Relaxed point defects in HfSnO3 (P21/c)

Each is one defect in a periodic cell, named by the atoms that it adds and removes. Nearby atoms may have rearranged, and its site needn't be the most stable one. Unless it was free, the lattice is the bulk crystal's, which may come from another functional.

In in place of one Sn atom (Hf16InO48Sn15, charge +1), loosely relaxed in r2SCAN+rVV10:
80
Lattice="-0.8532 0 10.582 -9.5804 0 -5.2779 -0.4266 -10.3969 5.291" pbc="T T T"
O -7.447 -1.301 -2.943
Hf -8.473 -2.794 -1.659
Sn -6.195 -0.148 -1.422
O -9.597 -4.277 -0.794
O -7.683 -6.507 -0.292
O -7.672 -1.313 -0.291
O -7.235 -3.871 -0.14
O -2.742 -1.327 0.151
O -0.388 -0.908 0.816
Hf -8.692 -10.204 0.988
Hf -8.675 -5.004 0.999
Sn -6.398 -7.662 1.201
Sn -6.41 -2.453 1.216
Sn -3.788 -5.066 1.454
Hf -1.504 -2.406 1.665
O -9.81 -8.708 1.844
O -9.818 -3.519 1.85
O -7.888 -1.293 2.346
O -7.843 -6.492 2.359
O -7.448 -9.13 2.51
O -7.441 -3.899 2.493
O -2.944 -6.464 2.802
O -2.983 -1.301 2.803
O -2.53 -3.907 2.955
O -0.591 -6.887 3.458
O -0.593 -1.686 3.453
Hf -8.889 -7.995 3.639
Hf -8.915 -2.796 3.638
In -6.665 -5.299 3.874
Sn -6.624 -0.154 3.857
Sn -3.991 -7.895 4.105
Sn -3.987 -2.778 4.091
Hf -1.684 -5.398 4.317
Hf -1.718 -0.199 4.309
O -10.032 -9.482 4.488
O -10.041 -4.289 4.489
O -8.053 -6.516 5.015
O -8.109 -1.3 4.997
O -7.669 -9.08 5.159
O -7.692 -3.853 5.166
O -3.135 -6.519 5.45
O -3.18 -1.351 5.423
O -2.775 -9.075 5.583
O -2.741 -3.894 5.597
O -0.789 -6.114 6.114
O -0.813 -0.921 6.102
Hf -9.125 -10.203 6.282
Hf -9.12 -5.011 6.287
Sn -6.827 -7.664 6.521
Sn -6.837 -2.458 6.498
Sn -4.234 -10.262 6.738
Sn -4.2 -5.064 6.722
Hf -1.92 -7.608 6.966
Hf -1.93 -2.402 6.961
O -10.265 -8.731 7.145
O -10.252 -3.521 7.136
O -8.324 -6.497 7.65
O -7.89 -9.129 7.801
O -7.879 -3.93 7.798
O -3.393 -6.479 8.082
O -3.382 -1.265 8.074
O -2.949 -9.12 8.233
O -2.968 -3.917 8.231
O -1.011 -6.885 8.754
O -1.026 -1.685 8.756
Hf -9.333 -7.998 8.931
Sn -7.05 -5.353 9.151
Sn -4.443 -7.958 9.382
Sn -4.445 -2.74 9.378
Hf -2.147 -5.4 9.605
Hf -2.157 -0.192 9.605
O -10.476 -9.477 9.784
O -8.1 -9.079 10.438
O -3.608 -6.529 10.74
O -3.158 -9.109 10.896
O -3.181 -3.908 10.897
O -1.23 -6.127 11.391
Sn -4.669 -10.263 12.006
Hf -2.361 -7.612 12.248
O -3.446 -9.081 13.549

In in place of one Sn atom (Hf16InO48Sn15, atomic moments summing to 0.7 μB), loosely relaxed in r2SCAN+rVV10:
80
Lattice="-0.8532 0 10.582 -9.5804 0 -5.2779 -0.4266 -10.3969 5.291" pbc="T T T"
O -7.479 -1.293 -2.944
Hf -8.487 -2.796 -1.662
Sn -6.207 -0.152 -1.432
O -9.612 -4.279 -0.803
O -7.695 -6.501 -0.3
O -7.697 -1.313 -0.296
O -7.247 -3.875 -0.149
O -2.751 -1.323 0.143
O -0.393 -0.907 0.813
Hf -8.702 -10.198 0.985
Hf -8.69 -5.001 0.996
Sn -6.422 -7.643 1.211
Sn -6.421 -2.452 1.212
Sn -3.801 -5.051 1.445
Hf -1.514 -2.402 1.661
O -9.826 -8.707 1.835
O -9.833 -3.516 1.842
O -7.906 -6.502 2.336
O -7.906 -1.279 2.348
O -7.459 -9.126 2.506
O -7.458 -3.897 2.482
O -2.961 -6.468 2.791
O -2.978 -1.283 2.791
O -2.528 -3.905 2.948
O -0.602 -6.883 3.457
O -0.604 -1.685 3.455
Hf -8.904 -7.983 3.634
Hf -8.912 -2.799 3.631
In -6.631 -5.322 3.866
Sn -6.635 -0.144 3.853
Sn -4.013 -7.921 4.088
Sn -4.009 -2.762 4.086
Hf -1.711 -5.392 4.312
Hf -1.727 -0.194 4.306
O -10.04 -9.481 4.48
O -10.048 -4.287 4.479
O -8.117 -6.526 5.017
O -8.123 -1.292 4.99
O -7.674 -9.083 5.15
O -7.705 -3.844 5.165
O -3.162 -6.521 5.437
O -3.182 -1.332 5.428
O -2.751 -9.083 5.587
O -2.741 -3.89 5.592
O -0.81 -6.108 6.109
O -0.819 -0.912 6.103
Hf -9.13 -10.199 6.277
Hf -9.124 -5.004 6.274
Sn -6.847 -7.644 6.495
Sn -6.849 -2.446 6.495
Sn -4.235 -10.251 6.728
Sn -4.225 -5.055 6.718
Hf -1.936 -7.602 6.957
Hf -1.94 -2.401 6.957
O -10.261 -8.713 7.13
O -10.258 -3.513 7.128
O -8.333 -6.484 7.649
O -7.893 -9.114 7.795
O -7.887 -3.923 7.796
O -3.402 -6.474 8.076
O -3.395 -1.269 8.076
O -2.955 -9.109 8.234
O -2.964 -3.908 8.233
O -1.032 -6.887 8.753
O -1.031 -1.685 8.751
Hf -9.34 -7.989 8.924
Sn -7.057 -5.347 9.147
Sn -4.447 -7.947 9.375
Sn -4.448 -2.743 9.375
Hf -2.158 -5.393 9.599
Hf -2.158 -0.191 9.598
O -10.476 -9.477 9.773
O -8.111 -9.067 10.439
O -3.612 -6.523 10.728
O -3.162 -9.093 10.884
O -3.171 -3.894 10.885
O -1.246 -6.11 11.393
Sn -4.662 -10.25 12.012
Hf -2.369 -7.601 12.242
O -3.404 -9.093 13.533

In in place of one Sn atom (Hf32InO96Sn31, charge -1), relaxed in r2SCAN+rVV10:
160
Lattice="9.1538 0 10.5689 10.0069 10.3969 -0.0131 -10.0069 10.3969 0.0131" pbc="T T T"
O -2.761 3.874 0.148
O -2.752 9.069 0.149
O 7.248 9.071 0.134
O -2.755 14.263 0.149
O -2.316 6.504 0.308
O -2.313 11.702 0.302
O 7.69 11.703 0.289
O -2.311 16.904 0.304
O -0.402 4.29 0.822
O -0.392 9.486 0.822
O 9.61 9.482 0.806
O -0.396 14.683 0.825
Hf 1.317 5.382 0.995
Hf -8.709 10.591 0.995
Hf 1.305 10.586 0.978
Hf 1.298 15.785 0.98
Sn 3.572 2.765 1.223
Sn -6.423 7.943 1.216
Sn 3.586 7.923 1.218
Sn 3.586 13.143 1.201
Sn -3.808 5.346 1.441
Sn 6.181 5.34 1.442
Sn -3.803 10.543 1.449
Sn 6.199 10.544 1.432
Hf -1.51 7.988 1.677
Hf 8.485 7.988 1.654
Hf -1.521 13.184 1.669
Hf 8.491 13.188 1.654
O 0.167 1.678 1.822
O 0.165 6.87 1.83
O 0.182 12.086 1.824
O 0.176 17.282 1.826
O 2.051 3.865 2.298
O 2.101 9.118 2.345
O 2.101 14.305 2.345
O 2.095 19.494 2.341
O 2.539 1.258 2.499
O 2.54 6.487 2.469
O 2.541 11.676 2.497
O 2.538 16.866 2.499
O -2.97 9.118 2.797
O 7.046 9.129 2.776
O -2.965 14.315 2.791
O 7.028 14.32 2.778
O 7.467 6.49 2.937
O -2.524 11.683 2.944
O 7.472 11.688 2.939
O -2.541 6.488 2.951
O -0.602 8.702 3.47
O 9.398 8.702 3.455
O -0.609 13.907 3.468
O 9.382 13.896 3.457
Hf 1.103 2.434 3.624
Hf 1.111 7.577 3.625
Hf 1.086 12.804 3.623
Hf 1.085 17.998 3.624
Sn 3.375 10.248 3.846
Sn 3.375 15.447 3.847
Sn 3.381 20.642 3.847
In 3.555 5.049 3.867
Sn 5.972 7.655 4.075
Sn 5.986 12.847 4.075
Sn -4.047 12.861 4.089
Sn 5.983 18.047 4.076
Hf 8.265 5.005 4.301
Hf -1.727 10.201 4.309
Hf 8.284 10.207 4.301
Hf 8.271 15.399 4.303
O -0.049 6.1 4.465
O -0.034 11.308 4.469
O 9.977 11.308 4.457
O -0.041 16.503 4.469
O 1.834 3.849 5.028
O 1.888 9.109 4.98
O 11.888 9.079 4.973
O 1.885 14.288 4.984
O 2.326 11.73 5.142
O 12.35 11.7 5.123
O 2.325 16.916 5.14
O 2.29 6.558 5.169
O 6.83 3.863 5.434
O -3.179 9.066 5.436
O 6.83 9.076 5.43
O 6.811 14.268 5.428
O 7.256 6.505 5.582
O -2.729 11.698 5.601
O 7.27 11.71 5.58
O 7.257 16.904 5.584
O 9.184 4.288 6.098
O -0.821 9.488 6.114
O 9.189 9.487 6.101
O 9.167 14.696 6.107
Hf 0.89 5.383 6.252
Hf 0.877 10.588 6.266
Hf 10.885 10.594 6.251
Hf 0.872 15.786 6.265
Sn 3.151 2.776 6.456
Sn 3.157 7.942 6.485
Sn 13.165 7.945 6.477
Sn 3.161 13.142 6.492
Sn 5.78 0.149 6.713
Sn 5.756 5.338 6.714
Sn 5.779 10.545 6.718
Sn 5.77 15.743 6.722
Hf 8.062 2.788 6.945
Hf 8.061 7.989 6.944
Hf 8.064 13.195 6.946
Hf 8.066 18.384 6.946
O -0.249 6.886 7.118
O 9.759 6.887 7.098
O -0.243 12.087 7.113
O 9.759 12.091 7.101
O 1.668 9.105 7.634
O 11.682 9.104 7.617
O 1.673 14.302 7.623
O 11.684 14.312 7.645
O 2.117 6.471 7.803
O 12.118 6.469 7.768
O 2.117 11.67 7.788
O 12.117 11.674 7.77
O 6.615 3.921 8.072
O 6.61 9.124 8.072
O 6.608 14.322 8.072
O 6.612 19.518 8.07
O 7.05 1.29 8.229
O 7.058 6.494 8.233
O 7.051 11.686 8.227
O 7.049 16.881 8.227
O 8.973 3.505 8.746
O 8.97 8.704 8.745
O 8.97 19.1 8.747
O 8.968 13.9 8.75
Hf 0.66 7.598 8.913
Hf 10.668 7.599 8.902
Hf 0.663 12.802 8.914
Hf 10.671 12.802 8.9
Sn 2.945 10.249 9.144
Sn 12.951 10.247 9.12
Sn 2.951 15.446 9.135
Sn 12.957 15.444 9.129
Sn 5.567 7.644 9.368
Sn 5.562 12.847 9.368
Sn 15.566 12.853 9.35
Sn 5.563 18.042 9.37
Hf 7.855 5.006 9.594
Hf 7.851 10.202 9.592
Hf 17.855 10.202 9.578
Hf 7.845 15.4 9.596
O 9.548 6.107 9.748
O 9.547 11.303 9.747
O -0.463 11.303 9.758
O 9.543 16.5 9.751
O 11.471 3.894 10.243
O 1.457 9.085 10.279
O 11.459 9.083 10.264
O 11.461 14.283 10.275
O 11.915 6.517 10.404
O 1.894 11.725 10.438
O 11.909 11.72 10.42
O 11.902 16.918 10.427
